Relaxed structures: P-4m2 CdZnTe2(100) [zincblende (110)] on P21/m ZrSe3(001)

3 cells of CdZnTe2(100) on 4 of ZrSe3(001), with [011] along [010]; the film is strained by −0.5% and −3.4% in the plane and +2.1% along its normal. The learned potential PET-MAD placed the film on the substrate, for up to three pairs of terminations. DFT then relaxed up to 6 Å on each side of the interface, with the rest of the substrate held and the rest of the film rigid, and the same atoms of each slab alone.

The interface (15 Cd, 72 Se, 30 Te, 15 Zn and 24 Zr atoms), relaxed in r2SCAN+rVV10:
156
Lattice="7.522 0 0 0 10.8353 0 0 0 64" pbc="T T F"
Se 0.933 2.155 7.443
Se 4.694 2.155 7.443
Se 0.942 5.233 7.418
Se 4.703 5.233 7.418
Se 0.933 7.573 7.443
Se 4.694 7.573 7.443
Se 0.942 10.65 7.418
Se 4.703 10.65 7.418
Zr 2.818 0.978 9.064
Zr 6.579 0.978 9.064
Zr 2.818 6.396 9.064
Zr 6.579 6.396 9.064
Se 2.821 3.69 10.051
Se 6.582 3.69 10.051
Se 2.821 9.107 10.051
Se 6.582 9.107 10.051
Se 0.939 0.977 11.046
Se 4.7 0.977 11.046
Se 0.939 6.395 11.046
Se 4.7 6.395 11.046
Zr 0.94 3.688 12.032
Zr 4.701 3.688 12.032
Zr 0.94 9.106 12.032
Zr 4.701 9.106 12.032
Se 2.821 2.49 13.637
Se 6.582 2.49 13.637
Se 2.821 7.908 13.637
Se 6.582 7.908 13.637
Se 2.821 4.844 13.694
Se 6.582 4.844 13.694
Se 2.821 10.261 13.694
Se 6.582 10.261 13.694
Se 0.94 1.056 16.873
Se 4.701 1.056 16.873
Se 0.94 3.41 16.931
Se 4.701 3.41 16.931
Se 0.94 6.474 16.873
Se 4.701 6.474 16.873
Se 0.94 8.828 16.931
Se 4.701 8.828 16.931
Zr 2.821 2.211 18.535
Zr 6.582 2.211 18.535
Zr 2.821 7.629 18.535
Zr 6.582 7.629 18.535
Se 2.821 4.924 19.508
Se 6.582 4.924 19.508
Se 2.821 10.342 19.508
Se 6.582 10.342 19.508
Se 0.94 2.209 20.524
Se 4.701 2.209 20.524
Se 0.94 7.627 20.524
Se 4.701 7.627 20.524
Zr 0.94 4.922 21.496
Zr 4.701 4.922 21.496
Zr 0.94 10.34 21.496
Zr 4.701 10.34 21.496
Se 2.821 3.724 23.101
Se 6.582 3.724 23.101
Se 2.821 9.141 23.101
Se 6.582 9.141 23.101
Se 2.821 0.66 23.158
Se 6.582 0.66 23.158
Se 2.821 6.078 23.158
Se 6.582 6.078 23.158
Se 0.94 2.29 26.337
Se 4.701 2.29 26.337
Se 0.94 7.708 26.337
Se 4.701 7.708 26.337
Se 0.94 4.644 26.395
Se 4.701 4.644 26.395
Se 0.94 10.062 26.395
Se 4.701 10.062 26.395
Zr 2.821 3.445 27.999
Zr 6.582 3.445 27.999
Zr 2.821 8.863 27.999
Zr 6.582 8.863 27.999
Se 2.82 0.724 28.961
Se 6.585 0.752 28.955
Se 2.82 6.15 28.971
Se 6.58 6.162 28.975
Se 0.935 3.445 29.986
Se 4.707 3.446 29.985
Se 0.945 8.861 29.985
Se 4.696 8.859 29.984
Zr 4.709 0.734 30.941
Zr 0.938 0.739 30.951
Zr 0.939 6.152 30.966
Zr 4.696 6.155 30.966
Se 2.844 1.989 32.439
Se 6.57 10.312 32.425
Se 6.574 4.919 32.539
Se 2.818 7.389 32.528
Se 6.593 1.811 32.713
Se 2.815 5.038 32.655
Se 6.586 7.272 32.665
Se 2.807 10.49 32.73
Te 2.002 2.67 35.856
Te 4.567 6.235 35.875
Te 7.082 9.838 35.904
Cd 2.072 10.819 36.373
Cd 4.51 3.573 36.49
Cd 7.05 7.176 36.504
Zn 1.112 3.282 38.229
Zn 3.632 6.922 38.207
Te 3.675 9.577 38.232
Zn 6.148 10.514 38.238
Te 6.169 2.332 38.279
Te 1.182 5.938 38.288
Te 2.2 2.505 40.517
Cd 4.857 3.349 40.532
Te 4.704 6.137 40.51
Cd 7.369 6.949 40.528
Te 7.224 9.735 40.525
Cd 2.371 10.551 40.506
Te 6.167 2.35 42.778
Zn 1.084 3.327 42.778
Te 1.153 5.961 42.778
Zn 3.591 6.939 42.778
Te 3.66 9.573 42.778
Zn 6.098 10.551 42.778
Te 2.203 2.505 45.039
Cd 4.858 3.33 45.04
Te 4.71 6.117 45.039
Cd 7.366 6.942 45.04
Te 7.217 9.729 45.039
Cd 2.351 10.554 45.04
Te 6.167 2.35 47.301
Zn 1.084 3.327 47.301
Te 1.153 5.961 47.301
Zn 3.591 6.939 47.301
Te 3.66 9.573 47.301
Zn 6.098 10.551 47.301
Te 2.203 2.505 49.562
Cd 4.858 3.33 49.563
Te 4.71 6.117 49.562
Cd 7.366 6.942 49.563
Te 7.217 9.729 49.562
Cd 2.351 10.554 49.563
Te 6.167 2.35 51.825
Zn 1.084 3.327 51.824
Te 1.153 5.961 51.825
Zn 3.591 6.939 51.824
Te 3.66 9.573 51.825
Zn 6.098 10.551 51.824
Te 2.263 2.466 54.008
Te 4.771 6.078 54.008
Te 7.278 9.69 54.008
Cd 4.947 3.27 54.211
Cd 7.454 6.882 54.211
Cd 2.439 10.494 54.211
Zn 0.753 3.575 55.791
Zn 3.261 7.187 55.791
Zn 5.768 10.799 55.791
Te 6.109 2.406 56.616
Te 1.094 6.018 56.616
Te 3.601 9.63 56.616

The strained slab of P-4m2 CdZnTe2(100) [zincblende (110)] alone (15 Cd, 30 Te and 15 Zn atoms), relaxed in r2SCAN+rVV10:
60
Lattice="7.522 0 0 0 10.8353 0 0 0 34.56" pbc="T T F"
Te 2 2.664 6.888
Te 4.508 6.275 6.887
Te 7.015 9.888 6.888
Cd 1.941 0.03 7.63
Cd 4.449 3.641 7.63
Cd 6.956 7.253 7.629
Zn 1.084 3.32 9.245
Zn 3.592 6.932 9.244
Zn 6.099 10.544 9.245
Te 6.152 2.358 9.354
Te 1.139 5.969 9.352
Te 3.645 9.582 9.354
Te 2.177 2.531 11.556
Cd 4.839 3.354 11.612
Te 4.684 6.142 11.555
Cd 7.346 6.966 11.612
Te 7.192 9.754 11.556
Cd 2.331 10.578 11.613
Te 6.161 2.349 13.835
Zn 1.078 3.326 13.835
Te 1.147 5.96 13.835
Zn 3.585 6.938 13.835
Te 3.654 9.572 13.835
Zn 6.092 10.55 13.835
Te 2.196 2.504 16.096
Cd 4.852 3.329 16.097
Te 4.704 6.116 16.096
Cd 7.36 6.941 16.097
Te 7.211 9.727 16.096
Cd 2.345 10.553 16.097
Te 6.161 2.349 18.358
Zn 1.078 3.326 18.358
Te 1.147 5.96 18.358
Zn 3.585 6.938 18.358
Te 3.654 9.572 18.358
Zn 6.092 10.55 18.358
Te 2.196 2.504 20.62
Cd 4.852 3.329 20.62
Te 4.704 6.116 20.62
Cd 7.36 6.941 20.62
Te 7.211 9.727 20.62
Cd 2.345 10.553 20.62
Te 6.161 2.349 22.882
Zn 1.078 3.326 22.881
Te 1.147 5.96 22.882
Zn 3.585 6.938 22.881
Te 3.654 9.572 22.882
Zn 6.092 10.55 22.881
Te 2.257 2.465 25.065
Te 4.765 6.077 25.065
Te 7.272 9.689 25.065
Cd 4.941 3.269 25.268
Cd 7.448 6.881 25.268
Cd 2.433 10.492 25.268
Zn 0.747 3.574 26.849
Zn 3.255 7.186 26.849
Zn 5.762 10.798 26.849
Te 6.103 2.405 27.673
Te 1.088 6.017 27.673
Te 3.595 9.628 27.673

The interface (15 Cd, 72 Se, 30 Te, 15 Zn and 24 Zr atoms), relaxed in r2SCAN+rVV10:
156
Lattice="7.522 0 0 0 10.8353 0 0 0 64" pbc="T T F"
Se 0.933 2.155 7.345
Se 4.694 2.155 7.345
Se 0.942 5.233 7.32
Se 4.703 5.233 7.32
Se 0.933 7.573 7.345
Se 4.694 7.573 7.345
Se 0.942 10.65 7.32
Se 4.703 10.65 7.32
Zr 2.818 0.978 8.966
Zr 6.579 0.978 8.966
Zr 2.818 6.396 8.966
Zr 6.579 6.396 8.966
Se 2.821 3.69 9.953
Se 6.582 3.69 9.953
Se 2.821 9.107 9.953
Se 6.582 9.107 9.953
Se 0.939 0.977 10.948
Se 4.7 0.977 10.948
Se 0.939 6.395 10.948
Se 4.7 6.395 10.948
Zr 0.94 3.688 11.934
Zr 4.701 3.688 11.934
Zr 0.94 9.106 11.934
Zr 4.701 9.106 11.934
Se 2.821 2.49 13.539
Se 6.582 2.49 13.539
Se 2.821 7.908 13.539
Se 6.582 7.908 13.539
Se 2.821 4.844 13.596
Se 6.582 4.844 13.596
Se 2.821 10.261 13.596
Se 6.582 10.261 13.596
Se 0.94 1.056 16.775
Se 4.701 1.056 16.775
Se 0.94 3.41 16.833
Se 4.701 3.41 16.833
Se 0.94 6.474 16.775
Se 4.701 6.474 16.775
Se 0.94 8.828 16.833
Se 4.701 8.828 16.833
Zr 2.821 2.211 18.437
Zr 6.582 2.211 18.437
Zr 2.821 7.629 18.437
Zr 6.582 7.629 18.437
Se 2.821 4.924 19.41
Se 6.582 4.924 19.41
Se 2.821 10.342 19.41
Se 6.582 10.342 19.41
Se 0.94 2.209 20.426
Se 4.701 2.209 20.426
Se 0.94 7.627 20.426
Se 4.701 7.627 20.426
Zr 0.94 4.922 21.398
Zr 4.701 4.922 21.398
Zr 0.94 10.34 21.398
Zr 4.701 10.34 21.398
Se 2.821 3.724 23.003
Se 6.582 3.724 23.003
Se 2.821 9.141 23.003
Se 6.582 9.141 23.003
Se 2.821 0.66 23.06
Se 6.582 0.66 23.06
Se 2.821 6.078 23.06
Se 6.582 6.078 23.06
Se 0.94 2.29 26.239
Se 4.701 2.29 26.239
Se 0.94 7.708 26.239
Se 4.701 7.708 26.239
Se 0.94 4.644 26.297
Se 4.701 4.644 26.297
Se 0.94 10.062 26.297
Se 4.701 10.062 26.297
Zr 2.821 3.445 27.901
Zr 6.582 3.445 27.901
Zr 2.821 8.863 27.901
Zr 6.582 8.863 27.901
Se 2.818 0.732 28.881
Se 6.58 0.745 28.879
Se 2.823 6.145 28.863
Se 6.581 6.166 28.866
Se 0.944 3.442 29.889
Se 4.697 3.443 29.89
Se 0.936 8.864 29.887
Se 4.704 8.863 29.888
Zr 0.943 6.155 30.847
Zr 0.936 0.736 30.871
Zr 4.697 0.739 30.87
Zr 4.702 6.152 30.854
Se 2.81 7.402 32.35
Se 6.601 4.91 32.375
Se 6.578 10.341 32.432
Se 2.813 1.964 32.455
Se 6.575 1.855 32.567
Se 2.832 5.064 32.598
Se 6.569 7.251 32.602
Se 2.823 10.446 32.573
Te 0.765 0.555 35.9
Te 5.729 4.147 35.899
Te 3.268 7.79 35.936
Zn 0.387 2.992 36.714
Zn 5.433 6.593 36.718
Zn 2.926 10.232 36.74
Cd 4.559 3.283 38.283
Cd 2.071 6.884 38.289
Cd 7.087 10.496 38.259
Te 4.422 0.486 38.54
Te 1.884 4.088 38.519
Te 6.922 7.698 38.52
Te 0.781 0.594 40.652
Zn 0.721 3.237 40.742
Te 5.796 4.214 40.659
Zn 5.743 6.855 40.738
Te 3.296 7.823 40.664
Zn 3.229 10.465 40.744
Te 4.37 0.461 42.96
Cd 4.519 3.248 42.961
Te 1.863 4.073 42.96
Cd 2.011 6.86 42.961
Te 6.877 7.685 42.96
Cd 7.026 10.472 42.961
Te 0.813 0.617 45.222
Zn 0.744 3.251 45.222
Te 5.828 4.228 45.222
Zn 5.759 6.862 45.222
Te 3.32 7.84 45.222
Zn 3.251 10.474 45.222
Te 4.37 0.461 47.484
Cd 4.519 3.248 47.484
Te 1.863 4.073 47.484
Cd 2.011 6.86 47.484
Te 6.877 7.685 47.484
Cd 7.026 10.472 47.484
Te 0.813 0.617 49.746
Zn 0.744 3.251 49.745
Te 5.828 4.228 49.746
Zn 5.759 6.862 49.745
Te 3.32 7.84 49.746
Zn 3.251 10.474 49.745
Te 4.37 0.461 52.007
Cd 4.519 3.248 52.008
Te 1.863 4.073 52.007
Cd 2.011 6.86 52.008
Te 6.877 7.685 52.007
Cd 7.026 10.472 52.008
Te 0.834 0.64 54.242
Te 5.848 4.252 54.242
Te 3.341 7.864 54.242
Zn 0.785 3.293 54.324
Zn 5.8 6.905 54.324
Zn 3.292 10.516 54.324
Cd 4.143 2.967 55.962
Cd 1.635 6.579 55.962
Cd 6.65 10.191 55.962
Te 4.198 0.33 56.69
Te 1.691 3.942 56.69
Te 6.705 7.554 56.69

The strained slab of P-4m2 CdZnTe2(100) [zincblende (110)] alone (15 Cd, 30 Te and 15 Zn atoms), relaxed in r2SCAN+rVV10:
60
Lattice="7.522 0 0 0 10.8353 0 0 0 34.56" pbc="T T F"
Te 0.729 0.556 6.885
Te 5.743 4.168 6.885
Te 3.236 7.78 6.885
Zn 0.385 2.996 7.725
Zn 5.4 6.607 7.725
Zn 2.892 10.219 7.725
Cd 4.556 3.279 9.262
Cd 2.049 6.891 9.262
Cd 7.063 10.503 9.262
Te 4.39 0.48 9.524
Te 1.883 4.092 9.524
Te 6.898 7.704 9.524
Te 0.776 0.602 11.645
Te 5.79 4.214 11.645
Te 3.283 7.826 11.645
Zn 0.713 3.241 11.739
Zn 5.728 6.853 11.739
Zn 3.22 10.465 11.739
Te 4.37 0.466 13.946
Cd 4.518 3.253 13.947
Te 1.862 4.078 13.946
Cd 2.011 6.865 13.947
Te 6.877 7.69 13.946
Cd 7.026 10.477 13.947
Te 0.812 0.622 16.208
Zn 0.744 3.256 16.208
Te 5.827 4.234 16.208
Zn 5.758 6.867 16.208
Te 3.32 7.845 16.208
Zn 3.251 10.479 16.208
Te 4.37 0.466 18.469
Cd 4.518 3.253 18.47
Te 1.862 4.078 18.469
Cd 2.011 6.865 18.47
Te 6.877 7.69 18.469
Cd 7.026 10.477 18.47
Te 0.812 0.622 20.731
Zn 0.744 3.256 20.731
Te 5.827 4.234 20.731
Zn 5.758 6.867 20.731
Te 3.32 7.845 20.731
Zn 3.251 10.479 20.731
Te 4.37 0.466 22.993
Cd 4.518 3.253 22.993
Te 1.862 4.078 22.993
Cd 2.011 6.865 22.993
Te 6.877 7.69 22.993
Cd 7.026 10.477 22.993
Te 0.833 0.646 25.227
Te 5.848 4.257 25.227
Te 3.34 7.869 25.227
Zn 0.784 3.298 25.309
Zn 5.799 6.91 25.309
Zn 3.292 10.521 25.309
Cd 4.142 2.972 26.948
Cd 1.635 6.584 26.948
Cd 6.65 10.196 26.948
Te 4.197 0.335 27.675
Te 1.69 3.947 27.675
Te 6.705 7.559 27.675
